Relaxed surfaces of Sc2AsSe (R-3m)

Miller indices refer to the conventional cell with roughly a = 3.9 Å, c = 18.9 Å. A slab's termination, or an adsorbate's site, needn't be the most stable one. Unless it was free, the lattice is the bulk crystal's, which may come from another functional.

A (10-14) slab (3 As, 6 Sc and 3 Se atoms), relaxed in r2SCAN:
12
Lattice="3.8618 0 0 0 7.7608 0 0 0 20.4804" pbc="T T F"
Se 1.931 1.962 7.397
As 1.931 5.824 7.364
Sc 0 3.98 7.648
Sc 0 7.694 7.666
As 0 0 10.24
Se 0 3.88 10.24
Sc 1.931 5.892 10.209
Sc 1.931 1.868 10.272
Sc 0 0.067 12.815
Sc 0 3.781 12.833
As 1.931 1.936 13.116
Se 1.931 5.799 13.084

A (10-14) slab with O added as an adsorbate (6 As, 1 O, 12 Sc and 6 Se atoms), relaxed in r2SCAN with the first 16 atoms held:
25
Lattice="7.7236 0 0 0 7.7608 0 0 0 20.4804" pbc="T T F"
Se 1.931 1.962 6.147
Se 5.793 1.962 6.147
As 1.931 5.824 6.114
As 5.793 5.824 6.114
Sc 0 3.98 6.398
Sc 3.862 3.98 6.398
Sc 0 7.694 6.416
Sc 3.862 7.694 6.416
As 0 0 8.99
As 3.862 0 8.99
Sc 1.931 1.868 9.022
Sc 5.793 1.868 9.022
Se 0 3.88 8.99
Se 3.862 3.88 8.99
Sc 1.931 5.892 8.959
Sc 5.793 5.892 8.959
Sc 4.011 0.038 11.579
Sc 7.574 0.038 11.579
Se 1.931 5.945 11.632
As 1.931 1.686 11.659
Se 5.793 5.721 11.885
As 5.793 2.008 11.985
Sc 0.402 3.729 12.398
Sc 3.459 3.729 12.398
O 1.931 3.807 13.552

A (10-14) slab with O added as an adsorbate (6 As, 1 O, 12 Sc and 6 Se atoms), relaxed in r2SCAN with the first 16 atoms held:
25
Lattice="7.7236 0 0 0 7.7608 0 0 0 20.4804" pbc="T T F"
Se 1.931 1.962 6.147
Se 5.793 1.962 6.147
As 1.931 5.824 6.114
As 5.793 5.824 6.114
Sc 0 3.98 6.398
Sc 3.862 3.98 6.398
Sc 0 7.694 6.416
Sc 3.862 7.694 6.416
As 0 0 8.99
As 3.862 0 8.99
Sc 1.931 1.868 9.022
Sc 5.793 1.868 9.022
Se 0 3.88 8.99
Se 3.862 3.88 8.99
Sc 1.931 5.892 8.959
Sc 5.793 5.892 8.959
Sc 3.862 0.043 11.618
Sc 0 0.061 11.597
Sc 3.861 3.748 11.616
Se 1.971 5.833 11.741
Se 5.753 5.832 11.744
As 1.959 1.9 11.787
As 5.764 1.901 11.788
Sc 0.002 3.874 12.491
O 0.02 4.09 14.161

A (10-14) slab (6 As, 12 Sc and 6 Se atoms), relaxed in r2SCAN with the first 16 atoms held:
24
Lattice="7.7236 0 0 0 7.7608 0 0 0 20.4804" pbc="T T F"
Se 1.931 1.962 6.147
Se 5.793 1.962 6.147
As 1.931 5.824 6.114
As 5.793 5.824 6.114
Sc 0 3.98 6.398
Sc 3.862 3.98 6.398
Sc 0 7.694 6.416
Sc 3.862 7.694 6.416
As 0 0 8.99
As 3.862 0 8.99
Sc 1.931 1.868 9.022
Sc 5.793 1.868 9.022
Se 0 3.88 8.99
Se 3.862 3.88 8.99
Sc 1.931 5.892 8.959
Sc 5.793 5.892 8.959
Sc -0.001 0.064 11.565
Sc 3.863 0.064 11.565
Sc 0.001 3.775 11.584
Sc 3.861 3.775 11.584
Se 1.931 5.794 11.832
Se 5.793 5.794 11.832
As 1.931 1.932 11.861
As 5.793 1.933 11.862
